Relaxed point defects in RbAc4Sb3S2 (R3m)

Each is one defect in a periodic cell, named by the atoms that it adds and removes. Nearby atoms may have rearranged, and its site needn't be the most stable one. Unless it was free, the lattice is the bulk crystal's, which may come from another functional.

Ac in place of one Sb atom (Ac29Rb7S14Sb20, charge +5, atomic moments summing to 0.3 μB), relaxed in r2SCAN+rVV10:
70
Lattice="-9.2929 -8.0479 0 2.3232 -12.0718 0 0 -2.6826 19.6255" pbc="T T T"
Rb -7.047 -12.067 0.122
Rb -2.269 -12.033 0.115
Rb -4.666 -8.137 0.143
Rb -0.098 -7.945 0.119
Rb -2.28 -3.957 0.14
Rb -0.051 -0.062 0.112
Rb -4.886 -15.952 0.239
S -7.037 -17.41 2.201
S -4.698 -13.366 2.218
S -7.029 -9.384 2.239
S -2.35 -9.371 2.247
S -4.711 -5.317 2.195
S -0.031 -5.343 2.247
S -0.029 -13.387 2.253
Ac -7.017 -14.727 3.702
Ac -2.365 -14.724 3.667
Ac -4.689 -10.696 3.674
Ac -0.035 -10.704 3.674
Ac -7.008 -6.676 3.654
Ac -2.383 -6.676 3.663
Ac -0.04 -2.657 3.695
Sb -6.983 -20.08 5.708
Sb -4.674 -16.077 5.716
Sb -7.013 -12.048 5.723
Sb -2.361 -12.036 5.703
Sb -4.701 -8.019 5.714
Sb -0.05 -8.036 5.705
Sb -2.376 -4.007 5.714
Ac -4.673 -13.369 7.637
Ac -0.017 -13.365 7.603
Ac -0.05 -5.377 7.636
Ac -7.006 -17.399 7.663
Ac -7 -9.378 7.661
Ac -2.37 -9.361 7.665
Ac -4.67 -5.359 7.657
Sb -7.002 -14.699 9.73
Sb -2.271 -14.702 9.678
Sb -4.687 -10.713 9.731
Sb -0.04 -10.697 9.723
Sb -0.074 -2.751 9.702
Sb -4.724 -18.768 9.795
Sb -2.336 -6.681 9.77
Ac -4.535 -15.963 11.433
Ac -7.079 -20.288 11.481
Ac -6.98 -12.023 11.691
Ac -2.351 -12.025 11.676
Ac -4.668 -8.055 11.678
Ac -0.012 -8.005 11.659
Ac -2.389 -4.036 11.742
Sb -4.735 -13.565 13.713
Sb -2.301 -9.386 13.72
Sb 0.032 -5.293 13.739
Sb -2.558 -17.572 13.837
Sb -0.02 -13.302 13.753
Sb -7.02 -9.117 13.859
Ac -5.972 -17.972 14.457
Ac -2.365 -14.883 15.739
Ac -4.583 -10.876 15.699
Ac -2.105 -6.712 15.755
Ac -0.081 -2.539 15.764
Ac -7.038 -14.388 15.928
Ac -0.348 -10.82 15.945
Ac -3.805 -19.29 16.49
S -6.82 -19.702 16.829
S -4.888 -16.441 16.824
S 0.19 -8.095 17.088
S -0.024 -16.112 17.182
S -2.444 -12.271 17.273
S -7.006 -11.844 17.269
S -3.9 -8.496 17.488

Ac in place of one Rb atom (Ac29Rb6S14Sb21, charge +2), loosely relaxed in r2SCAN+rVV10:
70
Lattice="-9.2929 -8.0479 0 2.3232 -12.0718 0 0 -2.6826 19.6255" pbc="T T T"
Rb -4.608 -16.081 0.018
Rb -6.973 -12.111 0.02
Rb -2.357 -12.05 0.02
Rb -4.612 -8.015 0.03
Rb -0.051 -8.038 0.03
Rb -2.309 -4.071 0.026
S -6.971 -17.734 1.961
S 0.254 -13.268 1.966
S -7.241 -9.235 1.955
S -4.642 -13.418 2.217
S -2.337 -9.401 2.222
S -4.645 -5.353 2.222
S 0.015 -5.377 2.222
Ac -2.345 -14.778 3.668
Ac -6.975 -14.727 3.666
Ac -4.613 -10.747 3.671
Ac -0.004 -10.723 3.685
Ac -6.961 -6.708 3.684
Ac -2.323 -6.709 3.675
Ac -0.005 -2.692 3.686
Sb -6.974 -20.119 5.691
Sb -4.652 -16.084 5.657
Sb -6.957 -12.072 5.652
Sb -2.331 -12.082 5.658
Sb -4.655 -8.067 5.674
Sb 0.022 -8.045 5.675
Sb -2.337 -4.015 5.673
Ac -6.965 -17.441 7.714
Ac -4.653 -13.414 7.726
Ac -0.002 -13.421 7.712
Ac -6.977 -9.389 7.711
Ac -2.316 -9.392 7.708
Ac -4.651 -5.368 7.715
Ac 0.01 -5.358 7.712
Sb -4.639 -18.772 9.726
Sb -6.967 -14.761 9.722
Sb -2.337 -14.755 9.72
Sb -4.646 -10.72 9.708
Sb -0.009 -10.742 9.713
Sb -2.31 -6.709 9.697
Sb 0.002 -2.685 9.721
Ac -6.972 -20.109 11.729
Ac -6.959 -12.075 11.73
Ac -2.349 -12.061 11.739
Ac 0 -8.076 11.738
Ac -4.624 -8.034 11.738
Ac -2.334 -4.031 11.728
Ac -4.648 -16.097 11.763
Sb -0.028 -13.406 13.727
Sb -6.948 -9.368 13.728
Sb 0.006 -5.393 13.726
Sb -6.973 -17.456 13.794
Sb -2.304 -17.431 13.793
Sb -4.663 -13.403 13.797
Sb -2.324 -9.39 13.789
Ac -0.003 -2.682 15.659
Ac -4.62 -18.783 15.799
Ac -6.993 -14.778 15.801
Ac -2.336 -14.727 15.801
Ac -0.023 -10.758 15.804
Ac -4.66 -10.696 15.805
Ac -2.291 -6.712 15.805
S -4.65 -16.095 17.245
S -2.359 -12.062 17.256
S 0.004 -8.079 17.257
S -4.628 -8.021 17.257
S -6.979 -20.349 17.476
S 0.2 -15.978 17.478
S -7.174 -11.948 17.476
Ac -0.006 -2.683 19.59

S in place of one Sb atom (Ac64Rb16S33Sb47, charge +1), relaxed in r2SCAN+rVV10:
160
Lattice="-18.5858 0 0 -9.2929 -16.0958 0 -9.2929 5.3653 19.6255" pbc="T T T"
Rb -25.549 -12.074 0.016
Rb -11.61 -12.071 0.016
Rb -23.227 -8.049 0.01
Rb -13.927 -8.042 0.013
Rb -9.285 -8.048 0.012
Rb -20.902 -4.027 0.017
Rb -16.255 -4.022 0.019
Rb -11.609 -4.025 0.015
Rb -6.966 -4.029 0.015
Rb -18.58 -0.001 0.021
Rb -13.934 -0.004 0.019
Rb -9.287 -0.01 0.013
Rb -4.641 -0.005 0.017
S -23.228 -13.417 2.21
S -18.578 -13.418 2.197
S -13.93 -13.417 2.208
S -9.287 -13.416 2.214
S -20.902 -9.391 2.198
S -16.253 -9.39 2.196
S -11.61 -9.389 2.208
S -6.964 -9.39 2.209
S -18.578 -5.364 2.21
S -13.931 -5.366 2.211
S -9.287 -5.367 2.211
S -4.64 -5.369 2.209
S -16.257 -1.342 2.216
S -11.608 -1.344 2.211
S -6.964 -1.346 2.209
S -2.315 -1.344 2.215
Ac -25.553 -14.757 3.68
Ac -20.903 -14.755 3.667
Ac -16.255 -14.758 3.665
Ac -11.607 -14.759 3.678
Ac -23.226 -10.732 3.665
Ac -18.578 -10.733 3.661
Ac -13.933 -10.734 3.666
Ac -9.288 -10.732 3.667
Ac -20.902 -6.709 3.666
Ac -16.256 -6.708 3.667
Ac -11.61 -6.708 3.669
Ac -6.964 -6.709 3.667
Ac -18.579 -2.681 3.68
Ac -13.933 -2.683 3.671
Ac -9.287 -2.685 3.669
Ac -4.64 -2.686 3.668
Sb -25.552 -12.066 5.699
Sb -20.902 -12.071 5.689
Sb -16.256 -12.076 5.688
Sb -11.607 -12.069 5.699
Sb -18.578 -8.051 5.689
Sb -23.229 -8.048 5.694
Sb -13.93 -8.049 5.696
Sb -9.288 -8.049 5.695
Sb -20.908 -4.028 5.7
Sb -16.25 -4.025 5.701
Sb -11.609 -4.026 5.697
Sb -6.964 -4.028 5.695
Sb -18.582 -0.002 5.714
Sb -13.929 -0.004 5.701
Sb -9.287 -0.005 5.696
Sb -4.643 -0.009 5.7
Ac -27.872 -13.406 7.719
Ac -23.226 -13.412 7.703
Ac -18.58 -13.412 7.701
Ac -13.934 -13.415 7.703
Ac -25.55 -9.384 7.706
Ac -20.901 -9.391 7.701
Ac -16.257 -9.395 7.701
Ac -11.61 -9.387 7.708
Ac -23.23 -5.37 7.707
Ac -18.578 -5.369 7.703
Ac -13.928 -5.37 7.709
Ac -9.286 -5.366 7.698
Ac -20.909 -1.349 7.719
Ac -16.249 -1.345 7.719
Ac -11.606 -1.345 7.708
Ac -6.968 -1.347 7.707
Sb -27.874 -10.691 9.74
Sb -23.228 -10.729 9.71
Sb -18.58 -10.732 9.713
Sb -13.932 -10.734 9.71
Sb -25.566 -6.698 9.735
Sb -20.903 -6.707 9.711
Sb -16.255 -6.71 9.71
Sb -11.592 -6.7 9.736
Sb -23.263 -2.704 9.741
Sb -18.579 -2.687 9.717
Sb -13.9 -2.705 9.74
Sb -9.288 -2.702 9.734
Sb -20.905 1.34 9.716
Sb -16.256 1.342 9.717
Sb -11.613 1.341 9.71
Sb -6.964 1.337 9.71
Ac -30.197 -12.073 11.726
Ac -25.554 -12.07 11.728
Ac -20.907 -12.071 11.728
Ac -16.26 -12.073 11.727
Ac -23.219 -8.052 11.719
Ac -13.944 -8.055 11.718
Ac -18.583 -8.049 11.729
Ac -20.907 -4.023 11.727
Ac -16.259 -4.025 11.727
Ac -23.229 -0.001 11.726
Ac -18.583 0 11.734
Ac -13.937 -0.001 11.727
Ac -9.29 0.011 11.717
Ac -27.874 -7.999 11.764
Ac -25.595 -4.048 11.761
Ac -11.57 -4.05 11.762
Sb -30.184 -9.371 13.712
Sb -25.565 -9.368 13.714
Sb -20.909 -9.386 13.731
Sb -16.258 -9.389 13.73
S -27.875 -5.364 13.721
Sb -23.255 -5.361 13.715
Sb -18.584 -5.366 13.73
Sb -13.913 -5.363 13.71
Sb -25.563 -1.361 13.712
Sb -11.604 -1.363 13.71
Sb -20.912 -1.341 13.729
Sb -16.258 -1.343 13.728
Sb -23.231 2.685 13.73
Sb -18.583 2.688 13.728
Sb -13.936 2.685 13.729
Sb -9.291 2.683 13.729
Ac -30.179 -6.694 15.702
Ac -25.577 -6.692 15.705
Ac -27.877 -2.707 15.702
Ac -32.521 -10.725 15.769
Ac -27.876 -10.732 15.765
Ac -23.234 -10.723 15.77
Ac -18.585 -10.729 15.774
Ac -20.914 -6.704 15.77
Ac -16.257 -6.706 15.766
Ac -23.23 -2.677 15.765
Ac -18.588 -2.681 15.77
Ac -13.943 -2.682 15.76
Ac -25.558 1.339 15.768
Ac -20.909 1.344 15.771
Ac -16.262 1.343 15.77
Ac -11.613 1.338 15.766
S -32.464 -8.012 17.184
S -27.877 -8 17.167
S -23.292 -8.01 17.187
S -18.586 -8.04 17.227
S -30.16 -4.048 17.162
S -25.595 -4.045 17.168
S -20.92 -4.023 17.224
S -16.255 -4.025 17.22
S -27.879 -0.068 17.183
S -23.239 -0.003 17.225
S -18.587 0.002 17.226
S -13.933 -0.008 17.219
S -25.55 4.023 17.227
S -20.905 4.036 17.224
S -16.264 4.035 17.224
S -11.621 4.022 17.226
Rb -30.192 -6.712 19.62
Rb -25.55 -6.707 19.621
Rb -27.868 -2.685 19.619

Sb in place of one S atom (Ac64Rb16S31Sb49, charge -1), relaxed in r2SCAN+rVV10:
160
Lattice="-18.5858 0 0 -9.2929 -16.0958 0 -9.2929 5.3653 19.6255" pbc="T T T"
Rb -23.244 -16.072 0.028
Rb -13.92 -16.071 0.029
Rb -25.541 -12.101 0.029
Rb -20.907 -12.075 0.034
Rb -16.26 -12.071 0.035
Rb -11.629 -12.097 0.029
Rb -18.584 -8.048 0.034
Rb -13.898 -8.023 0.035
Rb -4.684 -8.028 0.038
Rb -20.878 -4.024 0.029
Rb -16.29 -4.022 0.027
Rb -18.584 0 0.027
Rb -9.288 -0.049 0.036
Sb -9.291 -5.368 1.923
S -23.23 -13.418 2.23
S -18.581 -13.41 2.227
S -13.933 -13.416 2.23
S -9.29 -13.423 2.222
S -11.647 -9.466 2.234
S -6.934 -9.468 2.236
S -20.899 -9.395 2.228
S -16.263 -9.393 2.227
S -18.581 -5.365 2.231
S -14.019 -5.356 2.236
S -4.56 -5.359 2.237
S -16.266 -1.339 2.222
S -11.66 -1.275 2.236
S -6.915 -1.277 2.235
S -2.312 -1.34 2.222
Ac -25.553 -14.758 3.69
Ac -11.611 -14.758 3.69
Ac -20.906 -14.741 3.702
Ac -16.255 -14.742 3.7
Ac -23.216 -10.744 3.699
Ac -18.581 -10.734 3.698
Ac -13.947 -10.743 3.7
Ac -9.29 -10.73 3.689
Ac -20.89 -6.715 3.7
Ac -16.273 -6.714 3.701
Ac -11.665 -6.738 3.668
Ac -6.916 -6.737 3.668
Ac -18.581 -2.683 3.69
Ac -13.934 -2.684 3.689
Ac -4.643 -2.686 3.69
Ac -9.288 -2.626 3.669
Sb -25.552 -12.081 5.715
Sb -20.896 -12.069 5.731
Sb -16.265 -12.071 5.731
Sb -11.614 -12.082 5.716
Sb -23.205 -8.066 5.727
Sb -18.581 -8.062 5.731
Sb -13.959 -8.065 5.732
Sb -9.291 -8.058 5.706
Sb -20.898 -4.024 5.717
Sb -16.264 -4.023 5.716
Sb -11.62 -4.022 5.708
Sb -6.958 -4.022 5.707
Sb -18.582 -0.002 5.714
Sb -13.94 0.003 5.716
Sb -9.288 0.025 5.731
Sb -4.637 0.002 5.715
Ac -27.875 -13.413 7.725
Ac -23.227 -13.415 7.726
Ac -18.58 -13.413 7.741
Ac -13.932 -13.418 7.727
Ac -25.555 -9.387 7.713
Ac -20.9 -9.394 7.74
Ac -16.26 -9.394 7.741
Ac -11.606 -9.389 7.714
Ac -23.233 -5.368 7.714
Ac -18.579 -5.369 7.726
Ac -13.93 -5.367 7.716
Ac -9.286 -5.368 7.693
Ac -20.906 -1.344 7.726
Ac -16.255 -1.345 7.726
Ac -11.61 -1.347 7.715
Ac -6.965 -1.349 7.715
Sb -27.872 -10.732 9.727
Sb -23.231 -10.734 9.73
Sb -18.578 -10.735 9.741
Sb -13.927 -10.736 9.729
Sb -25.552 -6.709 9.724
Sb -20.904 -6.706 9.729
Sb -16.256 -6.706 9.732
Sb -11.607 -6.709 9.722
Sb -23.227 -2.688 9.726
Sb -18.58 -2.685 9.729
Sb -13.932 -2.687 9.728
Sb -9.287 -2.689 9.722
Sb -20.899 1.336 9.732
Sb -16.258 1.338 9.729
Sb -11.614 1.336 9.732
Sb -6.959 1.334 9.73
Ac -30.194 -12.073 11.743
Ac -25.552 -12.072 11.743
Ac -20.905 -12.075 11.745
Ac -16.254 -12.077 11.744
Ac -27.875 -8.05 11.741
Ac -23.227 -8.05 11.744
Ac -18.581 -8.05 11.745
Ac -13.931 -8.052 11.742
Ac -25.552 -4.027 11.74
Ac -20.907 -4.028 11.743
Ac -16.254 -4.026 11.744
Ac -11.609 -4.029 11.74
Ac -23.228 -0.007 11.744
Ac -18.578 -0.004 11.748
Ac -13.934 -0.006 11.744
Ac -9.287 -0.006 11.742
Sb -30.195 -9.389 13.738
Sb -25.551 -9.388 13.739
Sb -20.901 -9.393 13.738
Sb -16.259 -9.396 13.736
Sb -27.873 -5.368 13.744
Sb -23.231 -5.367 13.739
Sb -18.581 -5.371 13.74
Sb -13.929 -5.371 13.739
Sb -25.553 -1.347 13.738
Sb -20.91 -1.348 13.735
Sb -16.249 -1.349 13.734
Sb -11.607 -1.347 13.739
Sb -23.23 2.682 13.738
Sb -18.58 2.688 13.736
Sb -13.932 2.682 13.74
Sb -9.285 2.683 13.736
Ac -32.522 -10.727 15.778
Ac -27.876 -10.726 15.781
Ac -23.226 -10.725 15.778
Ac -18.582 -10.733 15.783
Ac -30.197 -6.712 15.785
Ac -25.551 -6.709 15.785
Ac -20.91 -6.713 15.778
Ac -16.254 -6.717 15.774
Ac -27.872 -2.684 15.785
Ac -23.235 -2.687 15.781
Ac -18.581 -2.672 15.766
Ac -13.929 -2.689 15.777
Ac -25.557 1.336 15.778
Ac -20.899 1.335 15.766
Ac -16.268 1.332 15.766
Ac -11.604 1.339 15.774
S -18.586 0.001 17.143
S -18.582 -8.049 17.248
S -30.194 -4.029 17.247
S -20.917 -4.039 17.22
S -16.247 -4.045 17.217
S -23.247 -0.004 17.224
S -13.913 -0.005 17.217
S -25.551 4.021 17.247
S -20.912 4.039 17.223
S -16.251 4.038 17.22
S -11.613 4.021 17.248
S -32.519 -8.049 17.251
S -27.873 -8.046 17.252
S -23.232 -8.047 17.253
S -25.555 -4.028 17.251
S -27.875 -0.004 17.251
Rb -18.587 -2.919 19.578
Rb -21.111 1.458 19.582
Rb -16.057 1.46 19.579
